Relaxed structures from a DFT study of one Ar atom in hydrogenated amorphous carbon (a-C:H) with 36% H (modelled as C96H54)

They can include metastable forms, forms that only their symmetry keeps from distorting, and reference structures, such as a clean host or a free molecule. Many lattices were held, and may come from another functional. Learned potentials proposed many of the starting structures, and made any amorphous part.

A cell of the film with one added Ar (1 Ar, 96 C and 54 H atoms), relaxed in r2SCAN+rVV10:
151
Lattice="10.3738 -0.4074 0.0227 -0.4017 10.5563 0.1752 0.0237 0.1785 10.1646" pbc="T T T"
C 5.766 2.293 0.245
C 5.152 7.186 0.204
C 5.977 4.794 0.263
H 1.227 9.286 0.305
C 3.74 9.28 0.338
C 4.984 3.657 0.397
C 3.395 1.362 0.57
C 4.96 1.009 0.655
H 9.668 6.004 0.702
C 6.181 6.18 0.847
H 10.133 2.142 0.946
C 0.774 2.151 0.857
H 6.658 2.37 0.871
H 7.18 8.904 0.872
H 2.099 6.324 0.993
C 8.724 6.436 1.038
H 2.837 0.568 1.079
C 3.17 6.206 1.142
H 3.017 9.64 1.067
C 4.551 8.29 1.171
C 3.068 2.607 1.278
H 1.288 7.872 1.317
H 0.758 1.188 1.391
C 1.82 3.026 1.474
C 4.091 3.611 1.573
C 6.903 8.919 1.93
C 5.364 0.287 2.009
C 3.311 4.871 2.004
H 1.091 5.045 1.963
H 7.326 1.146 2.108
C 3.717 7.346 2.104
C 5.418 9.266 2.087
C 8.591 7.007 2.244
C 1.852 4.32 2.27
C 1.451 8.273 2.302
H -0.286 9.506 2.252
H 4.728 3.276 2.399
C 6.171 6.412 2.385
H 7.556 9.657 2.398
H 4.467 0.259 2.65
C 7.217 7.559 2.637
C 6.485 0.964 2.783
H 6.591 5.522 2.879
C 2.62 8.027 2.911
C 0.229 8.828 2.946
H 9.47 4.526 3
C 4.717 6.639 3.074
H 5.192 8.984 3.118
C 9.748 7.173 3.153
H 8.241 3.03 3.373
C 3.984 5.252 3.352
H 6.856 0.201 3.482
Ar 9.477 0.748 3.456
H 4.84 4.597 3.55
C 6.334 2.145 3.698
H 7.241 7.781 3.712
H 1.305 0.036 3.78
C 1.804 4.109 3.79
C -0.112 6.632 3.92
C 7.361 2.953 3.998
H 2.091 3.052 3.952
C 9.803 4.83 4
C 0.586 9.57 4.217
H -0.026 3.268 4.324
C 2.745 8.344 4.346
H 4.464 2.97 4.414
C 2.95 4.877 4.423
C 4.896 7.267 4.421
C 0.456 4.234 4.511
H 0.768 6.871 4.516
H 8.921 4.76 4.632
C 5.259 2.288 4.731
H 4.753 1.34 4.936
H -0.291 9.677 4.858
H 5.816 7.028 4.956
C 1.725 9.002 4.983
C 3.915 7.917 5.078
C 7.332 3.473 5.417
H 9.025 2.177 5.511
H 7.289 4.567 5.519
H 5.558 10.315 5.614
C 3.083 4.664 5.76
H 5.047 5.449 5.808
H 8.795 6.699 5.859
C 6.045 2.827 5.957
C 0.637 4.228 6.005
C 6.699 0.233 6.073
H 3.683 10.358 6.106
C 8.541 2.848 6.222
H 7.751 9.216 6.192
C 1.831 9.423 6.36
C 4.383 4.928 6.501
C 4.039 8.301 6.538
H 9.667 0.697 6.587
H 3.785 2.023 6.57
C 1.904 4.19 6.562
C 7.455 10.198 6.559
H 5.106 8.527 6.706
C 6.503 1.552 6.763
C 8.538 6.246 6.812
H -0.228 9.52 6.827
C 3.264 9.601 6.785
C 9.727 3.719 6.851
C 5.166 3.638 6.972
C 8.768 0.506 7.201
C 0.784 9.739 7.157
H 2.477 1.151 7.31
C 7.927 1.854 7.285
C 4.302 2.463 7.417
C 9.112 5.018 7.361
C 3.709 7.273 7.606
H 7.077 7.656 7.616
C 4.067 5.862 7.65
C 7.641 6.732 7.702
C 5.471 1.556 7.948
C 2.077 3.604 7.927
H 9.798 1.939 7.992
C 2.651 0.602 8.234
C 9.992 2.976 8.186
C 3.368 10.114 8.198
C 5.713 3.864 8.405
C 9.301 -0.109 8.522
C 5.002 0.263 8.525
C 3.35 2.964 8.513
H 8.956 9.36 8.538
C 1.02 10.296 8.546
C 0.989 3.201 8.618
C 8.639 4.834 8.614
C 7.734 2.354 8.729
C 6.228 2.519 8.93
C 4.027 5.443 8.938
C 7.601 5.869 8.941
C 3.382 7.658 8.867
C 0.363 0.615 9.089
C 8.817 3.436 9.101
C 6.439 4.951 9.149
C 4.348 4.009 9.192
H 8.545 -0.02 9.309
C 2.735 1.722 9.317
H 0.922 8.218 9.257
C 3.001 9.015 9.255
H 8.006 1.533 9.396
C 1.177 2.018 9.533
H 5.645 7.829 9.496
C 1.461 9.152 9.454
C 4.991 0.072 9.848
C 3.851 6.607 9.896
H 7.538 7.733 9.955
H 9.025 3.39 10.172
C 7.587 6.69 10.28
H -0.155 10.716 10.254

A cell of the film (96 C and 54 H atoms), relaxed in r2SCAN+rVV10:
150
Lattice="10.3738 -0.4074 0.0227 -0.4017 10.5563 0.1752 0.0237 0.1785 10.1646" pbc="T T T"
C 5.768 2.319 0.231
C 5.971 4.82 0.245
C 5.145 7.21 0.184
H 1.236 9.315 0.286
C 3.74 9.307 0.316
C 4.98 3.684 0.378
C 4.973 1.031 0.643
C 3.403 1.383 0.568
H 9.66 6.016 0.702
C 6.172 6.204 0.831
C 0.765 2.179 0.865
H 10.136 2.199 0.943
H 6.659 2.401 0.859
H 7.203 8.91 0.872
H 2.084 6.345 0.965
C 8.715 6.444 1.036
H 3.018 9.667 1.045
H 2.846 0.59 1.079
C 3.155 6.235 1.118
C 4.548 8.316 1.148
C 3.071 2.63 1.271
H 1.24 7.881 1.297
H 0.717 1.223 1.415
C 1.823 3.045 1.469
C 4.09 3.642 1.556
H 1.082 5.061 1.949
C 6.912 8.927 1.925
C 5.399 0.304 1.992
C 3.302 4.901 1.986
H 7.4 1.135 2.115
C 3.695 7.382 2.079
C 5.427 9.282 2.066
C 8.577 7.008 2.247
H -0.349 9.503 2.203
C 1.849 4.342 2.256
C 1.414 8.306 2.27
H 4.732 3.315 2.382
C 6.15 6.435 2.372
H 7.567 9.659 2.404
H 4.512 0.291 2.647
C 7.206 7.566 2.634
C 6.538 0.955 2.772
H 6.555 5.539 2.867
C 2.591 8.081 2.874
C 0.189 8.862 2.915
H 9.464 4.54 2.99
C 4.688 6.676 3.055
H 5.193 9 3.095
C 9.736 7.187 3.15
C 3.969 5.286 3.335
H 8.353 2.888 3.427
H 6.891 0.183 3.471
H 4.83 4.639 3.532
H 1.199 0.139 3.685
C 6.384 2.135 3.684
H 7.226 7.786 3.71
C 1.803 4.124 3.774
H 2.101 3.071 3.933
C -0.104 6.645 3.905
C 7.434 2.901 4.004
C 9.808 4.841 3.987
C 0.528 9.664 4.159
H -0.028 3.261 4.293
C 2.706 8.428 4.305
H 4.512 3.011 4.364
C 2.942 4.899 4.408
C 4.848 7.312 4.398
C 0.453 4.233 4.493
H 0.781 6.887 4.491
H 8.926 4.779 4.62
C 5.289 2.316 4.695
H -0.357 9.765 4.797
H 4.76 1.379 4.896
H 5.758 7.069 4.949
C 1.691 9.115 4.932
C 3.865 7.971 5.044
C 7.369 3.464 5.403
H 9.048 2.162 5.516
H 7.334 4.56 5.475
H 5.564 10.334 5.598
C 3.081 4.679 5.744
H 5.042 5.473 5.782
H 8.796 6.707 5.843
C 6.063 2.844 5.936
C 0.637 4.228 5.99
C 6.701 0.247 6.065
H 3.683 10.398 6.09
C 8.558 2.844 6.221
H 7.745 9.221 6.203
C 1.807 9.502 6.321
H 3.789 2.045 6.549
C 1.904 4.199 6.548
C 4.383 4.951 6.479
C 4.002 8.337 6.508
H 9.663 0.698 6.598
C 7.451 10.206 6.563
H 5.072 8.558 6.665
C 6.507 1.569 6.751
C 9.732 3.723 6.844
C 8.541 6.257 6.797
H -0.248 9.593 6.801
C 3.243 9.645 6.761
C 5.174 3.662 6.95
C 0.766 9.796 7.134
C 8.763 0.512 7.211
H 2.47 1.188 7.307
C 7.931 1.862 7.283
C 9.112 5.027 7.347
C 4.306 2.487 7.397
C 4.061 5.889 7.626
C 3.691 7.3 7.578
H 7.087 7.674 7.601
C 7.648 6.749 7.688
C 5.471 1.58 7.931
C 2.076 3.62 7.918
H 9.803 1.952 7.994
C 2.646 0.632 8.226
C 9.995 2.99 8.182
C 3.358 10.145 8.179
C 5.715 3.889 8.387
C 9.296 -0.093 8.535
C 4.997 0.29 8.506
C 3.352 2.986 8.499
C 1.013 10.325 8.533
C 0.991 3.221 8.617
C 8.64 4.849 8.602
H 8.955 9.374 8.556
C 7.733 2.372 8.721
C 3.375 7.685 8.842
C 6.228 2.543 8.915
C 4.024 5.47 8.914
C 7.605 5.888 8.929
C 0.361 0.636 9.092
C 8.817 3.453 9.092
C 6.44 4.974 9.133
C 4.348 4.035 9.171
H 0.918 8.244 9.244
C 2.998 9.043 9.232
H 8.543 -0.001 9.324
C 2.738 1.744 9.314
H 7.999 1.554 9.394
C 1.46 9.178 9.435
C 1.176 2.04 9.538
H 5.642 7.851 9.477
C 4.992 0.098 9.829
C 3.845 6.634 9.873
H 7.544 7.751 9.944
H 0.256 0.176 10.081
H 9.021 3.41 10.165
C 7.585 6.708 10.27

A cell of the film with one added Ar (1 Ar, 96 C and 54 H atoms), relaxed in r2SCAN+rVV10:
151
Lattice="10.5787 -0.1327 0.0461 -0.1333 10.3757 0.0288 0.0463 0.0286 10.0844" pbc="T T T"
C 0.396 3.864 0.125
C 8.764 4.685 0.084
C 3.673 1.171 0.181
C 4.025 6.947 0.173
H 6.413 7.843 0.315
H 5.596 3.561 0.437
H 4.93 6.366 0.373
C 10.25 1.011 0.494
C 2.92 3.519 0.518
C 1.513 6.794 0.46
C 8.551 9.33 0.525
C 8.022 2.482 0.64
C 1.478 3.019 0.649
C 2.826 6.041 0.624
C 0.03 6.365 0.627
H 5.637 0.604 0.766
C 1.255 1.673 0.778
C 7.664 3.943 0.825
C 10.122 4.793 0.811
C 2.523 0.867 0.926
H 7.164 1.852 0.897
C 4.075 8.301 0.907
C 2.642 8.818 0.919
C 9.655 10.013 0.946
H 8.387 8.39 1.048
H 0.648 8.561 1.051
C 9.269 1.923 1.358
C 1.508 7.973 1.381
H 4.494 4.489 1.645
H 3.01 5.781 1.648
H 10.211 6.708 1.578
H 9.839 2.713 1.833
H 10.163 9.623 1.823
C 2.44 10.031 1.756
H 4.452 2.766 1.87
C 3.821 3.66 1.865
H 7.505 4.297 1.852
H 9.995 4.588 1.884
H 4.562 8.27 1.886
H 8.92 1.305 2.194
H 9.051 8.386 2.667
H 1.206 5.435 2.822
C 1.266 7.688 2.878
H 0.204 7.809 3.065
C 2.263 9.918 3.099
C 1.714 6.327 3.176
C 3.444 3.805 3.334
H 6.562 7.952 3.274
H 7.359 6.387 3.371
H 2.247 0.462 3.638
C 8.676 8.092 3.63
Ar 6.166 0.995 3.652
C 2.901 6.279 3.776
C 7.361 7.404 3.798
H 3.534 2.869 3.891
H 4.202 8.052 3.906
C 2.042 8.592 3.858
C 3.387 4.911 4.105
C 3.266 7.687 4.349
H 9.528 5.442 4.389
H 9.835 2.862 4.46
H 5.179 6.073 4.564
H 8.121 3.165 4.706
C 9.263 8.4 4.789
C 9.118 3.34 5.144
H 5.605 8.881 5.079
C 10.384 9.305 5.11
C 1.221 8.908 5.198
C 9.35 4.835 5.278
H 1.532 5.399 5.322
C 7.162 7.393 5.328
H 0.583 6.875 5.436
C 3.6 4.978 5.597
C 4.902 5.891 5.608
H 7.095 6.361 5.66
C 10.116 0.024 5.806
C 5.963 8.193 5.856
H 5.692 5.263 6.001
C 3.465 7.785 5.95
C 8.424 7.976 5.953
C 2.115 9.816 5.989
H 4.559 3.034 6.054
C 2.261 5.508 6.113
C 1.008 7.593 6.137
C 0.515 1.147 6.189
C 1.819 0.773 6.274
C 4.854 7.237 6.331
C 8.755 0.12 6.377
C 3.258 9.209 6.406
H 5.624 0.498 6.513
H 0.8 3.248 6.467
C 3.975 3.852 6.466
C 9.219 5.353 6.514
H 2.547 1.498 6.637
C 9.226 2.777 6.58
H 6.768 3.842 6.59
C 2.353 6.927 6.636
C 7.918 9.325 6.618
H 7.351 1.677 6.76
C 0.1 2.474 6.809
H 1.865 4.88 6.91
C 9.18 6.909 6.891
C 8.396 1.486 6.994
C 6.467 9.039 7.083
H 5.761 2.259 7.173
C -0.065 7.772 7.216
H 10.247 8.701 7.319
C 8.758 4.12 7.431
C 5.474 10.207 7.413
C 7.23 4.159 7.529
C 4.006 9.759 7.574
H 6.94 5.197 7.695
H 3.626 0.316 7.811
C 3.806 3.982 7.808
H 8.615 6.889 7.812
C 5.198 7.066 7.871
H 5.481 6.026 8.035
C 2.757 6.667 8.186
C 6.369 8.009 8.245
C 5.683 2.245 8.257
C 0.302 2.295 8.314
H 7.276 7.416 8.261
H 1.351 2.042 8.489
H 10.308 0.078 8.616
C 8.503 1.343 8.576
C 4.355 2.875 8.617
C 3.093 5.087 8.555
C 0.357 7.405 8.584
C 5.929 0.757 8.674
C 6.807 3.269 8.732
C 4.008 7.356 8.709
C 3.804 8.863 8.807
C 9.112 3.832 8.902
C 7.397 0.426 9.025
C 10.008 1.06 9.001
C 10.481 3.359 9.109
C 1.73 7.405 9.115
H 1.748 9.684 9.129
C 8.139 2.637 9.198
C 2.399 8.861 9.438
H 9.016 7.107 9.477
C 10.071 6.93 9.573
C 6.277 8.665 9.661
C 3.714 2.53 9.759
H 6.18 5.105 9.805
C 7.442 9.664 9.758
C 2.954 4.867 9.88
H 8.39 5.68 9.929
C 4.813 9.224 9.936
C 5.023 0.37 10.009
C 6.469 4.072 10.019

A cell of the film with one added Ar (1 Ar, 96 C and 54 H atoms), relaxed in r2SCAN+rVV10:
151
Lattice="10.5787 -0.1327 0.0461 -0.1333 10.3757 0.0288 0.0463 0.0286 10.0844" pbc="T T T"
C 0.425 3.856 0.114
C 8.781 4.666 0.115
C 3.701 1.166 0.181
C 4.04 6.941 0.174
H 6.427 7.831 0.324
H 4.947 6.364 0.372
C 10.28 0.999 0.476
C 2.95 3.513 0.51
H 5.636 3.492 0.477
C 1.531 6.783 0.46
C 8.579 9.316 0.52
C 1.51 3.005 0.615
C 2.844 6.031 0.621
C 0.05 6.35 0.627
C 1.284 1.66 0.737
C 8.049 2.455 0.655
H 5.659 0.592 0.779
C 10.152 4.777 0.821
C 2.548 0.859 0.918
H 7.198 1.819 0.917
C 7.69 3.913 0.857
C 4.087 8.294 0.91
C 2.653 8.809 0.919
C 9.686 10 0.929
H 8.423 8.375 1.044
H 0.661 8.544 1.055
C 9.307 1.906 1.352
C 1.524 7.961 1.383
H 4.556 4.49 1.573
H 3.03 5.765 1.643
H 10.227 6.697 1.574
H 9.872 2.711 1.799
H 4.517 2.768 1.83
C 3.896 3.667 1.844
H 10.199 9.612 1.805
C 2.457 10.024 1.754
H 7.536 4.257 1.888
H 10.045 4.572 1.896
H 4.569 8.259 1.892
H 8.982 1.294 2.201
H 9.074 8.392 2.67
H 1.261 5.426 2.812
C 1.29 7.676 2.883
H 0.228 7.782 3.075
C 2.292 9.909 3.099
C 1.758 6.32 3.176
C 3.615 3.845 3.326
H 6.578 7.99 3.279
H 7.35 6.412 3.359
H 2.311 0.447 3.649
C 8.694 8.097 3.631
Ar 1.009 2.71 3.695
C 2.946 6.288 3.775
C 7.37 7.424 3.795
H 3.776 2.924 3.89
H 4.226 8.071 3.916
C 2.062 8.588 3.86
C 3.476 4.938 4.093
H 9.377 2.804 4.38
H 9.395 5.409 4.377
C 3.293 7.694 4.354
H 5.228 6.094 4.579
C 9.279 8.398 4.791
H 7.813 3.26 4.987
H 5.623 8.901 5.095
C 10.399 9.3 5.115
C 8.895 3.34 5.195
C 1.237 8.903 5.202
C 9.247 4.816 5.281
H 1.582 5.39 5.301
C 7.175 7.404 5.326
H 0.602 6.86 5.431
C 3.656 4.988 5.592
C 4.943 5.908 5.62
H 7.108 6.371 5.65
C 10.124 0.016 5.813
C 5.981 8.204 5.865
H 5.735 5.287 6.019
C 3.485 7.789 5.954
C 8.44 7.974 5.955
C 2.121 9.811 6.005
H 4.613 3.04 6.054
C 2.304 5.502 6.099
C 1.026 7.579 6.134
C 0.512 1.138 6.205
C 1.816 0.764 6.304
C 4.875 7.248 6.34
C 8.764 0.113 6.386
H 0.768 3.255 6.438
C 3.27 9.209 6.416
H 5.644 0.495 6.522
C 4.023 3.858 6.461
C 9.204 5.345 6.52
C 9.183 2.768 6.594
C 2.376 6.92 6.632
C 7.934 9.318 6.628
H 2.544 1.491 6.663
H 6.738 3.895 6.652
H 7.343 1.643 6.791
C 0.077 2.477 6.786
H 1.909 4.865 6.889
C 9.193 6.903 6.889
C 8.392 1.471 7.017
C 6.486 9.037 7.096
H 5.799 2.256 7.185
C -0.047 7.756 7.214
H 10.27 8.687 7.319
C 5.491 10.204 7.423
C 8.752 4.119 7.459
C 7.23 4.176 7.583
C 4.021 9.758 7.583
H 3.643 0.315 7.821
C 3.838 3.98 7.802
H 6.962 5.213 7.789
H 8.63 6.89 7.812
C 5.215 7.068 7.877
H 5.494 6.026 8.036
C 2.777 6.661 8.183
C 5.707 2.238 8.268
C 0.3 2.303 8.295
H 7.292 7.41 8.268
C 6.387 8.004 8.254
H 1.352 2.053 8.45
C 3.118 5.082 8.547
H 10.328 0.079 8.596
C 8.516 1.33 8.588
C 4.38 2.87 8.613
C 0.374 7.387 8.582
C 5.948 0.749 8.686
C 4.023 7.354 8.711
C 6.823 3.258 8.764
C 3.819 8.86 8.812
C 9.121 3.826 8.922
C 7.413 0.415 9.04
C 10.024 1.056 8.991
C 10.492 3.358 9.104
C 1.747 7.396 9.114
H 1.76 9.675 9.13
C 8.155 2.623 9.215
C 2.412 8.853 9.44
H 9.032 7.067 9.467
C 10.089 6.903 9.567
C 6.294 8.655 9.671
C 3.741 2.524 9.755
C 7.46 9.651 9.766
C 2.977 4.86 9.872
H 6.17 5.063 9.867
C 4.829 9.217 9.944
C 5.046 0.363 10.019
H 8.401 5.663 9.977
C 6.487 4.035 10.062

A cell of the film with one added Ar (1 Ar, 96 C and 54 H atoms), relaxed in r2SCAN+rVV10:
151
Lattice="10.5787 -0.1327 0.0461 -0.1333 10.3757 0.0288 0.0463 0.0286 10.0844" pbc="T T T"
C 0.376 3.87 0.131
C 8.743 4.691 0.09
C 3.654 1.177 0.187
C 4.006 6.952 0.179
H 6.393 7.848 0.32
H 5.576 3.567 0.443
H 4.91 6.372 0.378
C 10.23 1.017 0.499
C 2.9 3.525 0.524
C 1.493 6.8 0.466
C 8.532 9.335 0.529
C 8.003 2.487 0.645
C 2.806 6.047 0.63
C 0.01 6.371 0.633
C 1.458 3.025 0.655
H 5.617 0.609 0.772
C 1.235 1.679 0.783
C 7.644 3.949 0.83
C 10.102 4.799 0.816
C 2.503 0.872 0.932
H 7.145 1.858 0.902
C 4.055 8.307 0.912
C 2.622 8.823 0.924
C 9.635 10.018 0.95
H 8.368 8.395 1.052
H 0.629 8.566 1.056
C 9.249 1.928 1.363
C 1.488 7.979 1.386
H 10.191 6.713 1.584
H 4.475 4.494 1.651
H 2.991 5.787 1.653
H 9.819 2.718 1.838
H 10.144 9.628 1.827
C 2.42 10.037 1.762
H 4.431 2.77 1.877
C 3.8 3.665 1.871
H 7.485 4.302 1.858
H 9.975 4.594 1.89
H 4.543 8.276 1.891
H 8.9 1.31 2.198
H 9.03 8.398 2.672
H 1.185 5.441 2.827
C 1.246 7.694 2.883
H 0.184 7.815 3.07
C 2.242 9.924 3.105
C 1.694 6.334 3.182
C 3.423 3.811 3.34
H 6.541 7.962 3.28
H 7.339 6.397 3.374
H 2.229 0.469 3.643
C 8.655 8.101 3.635
Ar 6.198 1.046 3.673
C 2.881 6.285 3.782
C 7.34 7.413 3.802
H 3.515 2.876 3.896
H 4.181 8.057 3.912
C 2.022 8.598 3.864
C 3.367 4.918 4.11
H 9.51 5.449 4.396
C 3.246 7.693 4.355
H 9.814 2.869 4.465
H 5.159 6.079 4.569
H 8.101 3.174 4.712
C 9.243 8.407 4.794
C 9.099 3.347 5.149
H 5.585 8.887 5.084
C 10.364 9.311 5.116
C 1.201 8.914 5.204
C 9.332 4.842 5.284
H 1.512 5.405 5.328
C 7.142 7.4 5.333
H 0.562 6.881 5.441
C 3.58 4.984 5.603
C 4.882 5.897 5.613
H 7.075 6.368 5.663
C 10.096 0.03 5.811
C 5.943 8.199 5.861
H 5.672 5.269 6.006
C 3.445 7.791 5.956
C 8.405 7.982 5.958
C 2.094 9.822 5.995
H 4.54 3.04 6.06
C 2.241 5.514 6.119
C 0.988 7.599 6.143
C 0.495 1.153 6.194
C 1.799 0.779 6.279
C 4.834 7.243 6.337
C 8.735 0.127 6.382
C 3.238 9.215 6.411
H 5.604 0.505 6.518
H 0.78 3.254 6.472
C 3.955 3.858 6.472
C 9.199 5.36 6.52
H 2.527 1.504 6.642
C 9.206 2.783 6.585
H 6.748 3.847 6.596
C 2.333 6.933 6.642
C 7.898 9.332 6.623
H 7.331 1.684 6.766
C 0.08 2.48 6.814
H 1.845 4.886 6.916
C 9.16 6.916 6.897
C 8.376 1.493 6.999
C 6.447 9.045 7.089
H 5.741 2.264 7.178
C 10.494 7.645 7.268
H 10.227 8.708 7.325
C 8.738 4.126 7.437
C 5.453 10.213 7.418
C 7.21 4.165 7.535
C 3.986 9.765 7.579
H 6.919 5.203 7.7
H 3.605 0.322 7.816
C 3.786 3.988 7.814
H 8.595 6.896 7.817
C 5.178 7.072 7.876
H 5.461 6.032 8.04
C 2.738 6.673 8.192
C 0.282 2.302 8.319
C 5.663 2.251 8.262
H 7.256 7.422 8.266
C 6.35 8.015 8.25
H 1.331 2.048 8.494
H 10.289 0.085 8.62
C 8.483 1.349 8.581
C 4.335 2.881 8.623
C 3.073 5.093 8.56
C 0.337 7.411 8.59
C 5.909 0.763 8.68
C 6.787 3.275 8.737
C 3.988 7.362 8.714
C 3.784 8.869 8.812
C 9.092 3.838 8.908
C 7.377 0.432 9.03
C 9.988 1.067 9.006
C 10.461 3.366 9.114
C 1.711 7.411 9.12
H 1.728 9.69 9.134
C 8.119 2.643 9.203
C 2.379 8.867 9.444
H 8.996 7.112 9.482
C 10.051 6.935 9.578
C 6.258 8.67 9.666
C 3.694 2.536 9.765
H 6.161 5.11 9.811
C 7.422 9.67 9.763
C 2.934 4.873 9.885
H 8.37 5.686 9.935
C 4.793 9.23 9.941
C 5.003 0.376 10.015
C 6.449 4.078 10.025

A cell of the film (96 C and 54 H atoms), relaxed in r2SCAN+rVV10:
150
Lattice="10.5787 -0.1327 0.0461 -0.1333 10.3757 0.0288 0.0463 0.0286 10.0844" pbc="T T T"
C 0.398 3.864 0.125
C 8.766 4.686 0.083
C 3.674 1.171 0.179
C 4.028 6.947 0.172
H 6.415 7.842 0.312
H 5.596 3.568 0.434
H 4.933 6.366 0.371
C 10.251 1.012 0.494
C 2.922 3.518 0.518
C 1.516 6.794 0.459
C 8.553 9.33 0.523
C 8.023 2.484 0.64
C 1.48 3.019 0.649
C 2.829 6.041 0.624
C 0.033 6.366 0.626
H 5.637 0.604 0.768
C 1.255 1.674 0.777
C 7.665 3.946 0.823
C 10.124 4.794 0.81
C 2.524 0.866 0.925
H 7.164 1.856 0.898
C 4.078 8.301 0.905
C 2.645 8.818 0.917
C 9.657 10.013 0.945
H 8.39 8.389 1.046
H 0.651 8.561 1.049
C 9.269 1.923 1.358
C 1.511 7.973 1.379
H 4.498 4.485 1.645
H 3.014 5.782 1.647
H 10.214 6.708 1.577
H 9.84 2.713 1.833
H 7.506 4.302 1.849
H 10.164 9.622 1.823
C 2.441 10.031 1.755
H 4.452 2.761 1.87
C 3.823 3.657 1.864
H 9.996 4.589 1.883
H 4.565 8.269 1.884
H 8.919 1.304 2.193
H 9.054 8.376 2.666
H 1.205 5.435 2.821
C 1.268 7.689 2.876
H 0.206 7.811 3.063
C 2.264 9.919 3.098
C 1.714 6.327 3.175
C 3.447 3.805 3.334
H 6.566 7.939 3.272
H 7.368 6.376 3.379
H 2.246 0.463 3.636
C 8.68 8.086 3.631
C 2.901 6.278 3.775
C 7.366 7.395 3.799
H 3.541 2.87 3.891
H 4.203 8.05 3.905
C 2.043 8.592 3.857
C 3.388 4.911 4.104
C 3.267 7.687 4.348
H 9.528 5.44 4.388
H 9.839 2.862 4.461
H 5.18 6.072 4.562
H 8.123 3.16 4.705
C 9.265 8.399 4.789
C 9.12 3.338 5.144
H 5.612 8.885 5.076
C 10.386 9.304 5.11
C 1.223 8.908 5.197
C 9.351 4.834 5.277
H 1.534 5.398 5.322
C 7.164 7.392 5.329
H 0.585 6.875 5.435
C 3.602 4.978 5.596
C 4.904 5.891 5.606
H 7.096 6.362 5.666
C 10.118 0.023 5.806
C 3.467 7.785 5.949
C 5.966 8.195 5.854
H 5.694 5.263 6
C 8.427 7.976 5.953
C 2.116 9.816 5.988
H 4.561 3.034 6.054
C 2.263 5.508 6.113
C 1.01 7.594 6.136
C 0.517 1.146 6.189
C 1.821 0.773 6.273
C 4.856 7.238 6.329
C 8.757 0.12 6.377
C 3.26 9.209 6.405
H 5.628 0.499 6.509
H 0.803 3.247 6.467
C 3.977 3.853 6.465
C 9.221 5.353 6.513
H 2.549 1.498 6.635
C 9.228 2.776 6.58
H 6.771 3.842 6.589
C 2.355 6.927 6.635
C 7.92 9.325 6.618
H 7.354 1.678 6.762
C 0.102 2.473 6.809
H 1.867 4.88 6.91
C 9.183 6.909 6.891
C 8.399 1.486 6.994
C 6.469 9.04 7.082
H 5.762 2.259 7.172
C -0.063 7.772 7.216
H 10.249 8.701 7.318
C 8.761 4.12 7.43
C 5.476 10.208 7.411
C 7.233 4.159 7.527
C 4.008 9.76 7.572
H 6.942 5.197 7.693
H 3.628 0.316 7.809
C 3.808 3.983 7.807
H 8.618 6.888 7.812
C 5.2 7.067 7.869
H 5.484 6.027 8.032
C 2.76 6.667 8.185
C 6.372 8.009 8.243
C 5.685 2.246 8.256
C 0.304 2.295 8.314
H 7.278 7.416 8.258
H 1.353 2.041 8.489
H 10.309 0.079 8.616
C 8.505 1.344 8.576
C 4.357 2.876 8.616
C 3.095 5.087 8.554
C 0.36 7.405 8.583
C 5.931 0.757 8.674
C 6.809 3.27 8.73
C 4.01 7.356 8.707
C 3.807 8.864 8.805
C 9.114 3.832 8.901
C 7.399 0.427 9.025
C 10.009 1.061 9.001
C 10.483 3.36 9.108
C 1.734 7.405 9.114
H 1.751 9.684 9.127
C 8.14 2.638 9.197
C 2.402 8.861 9.437
H 9.019 7.108 9.476
C 10.074 6.931 9.572
C 6.28 8.665 9.659
C 3.715 2.53 9.758
H 6.186 5.109 9.8
C 7.444 9.664 9.756
C 2.956 4.867 9.879
H 8.393 5.681 9.926
C 4.815 9.224 9.935
C 5.025 0.371 10.009
C 6.471 4.076 10.016
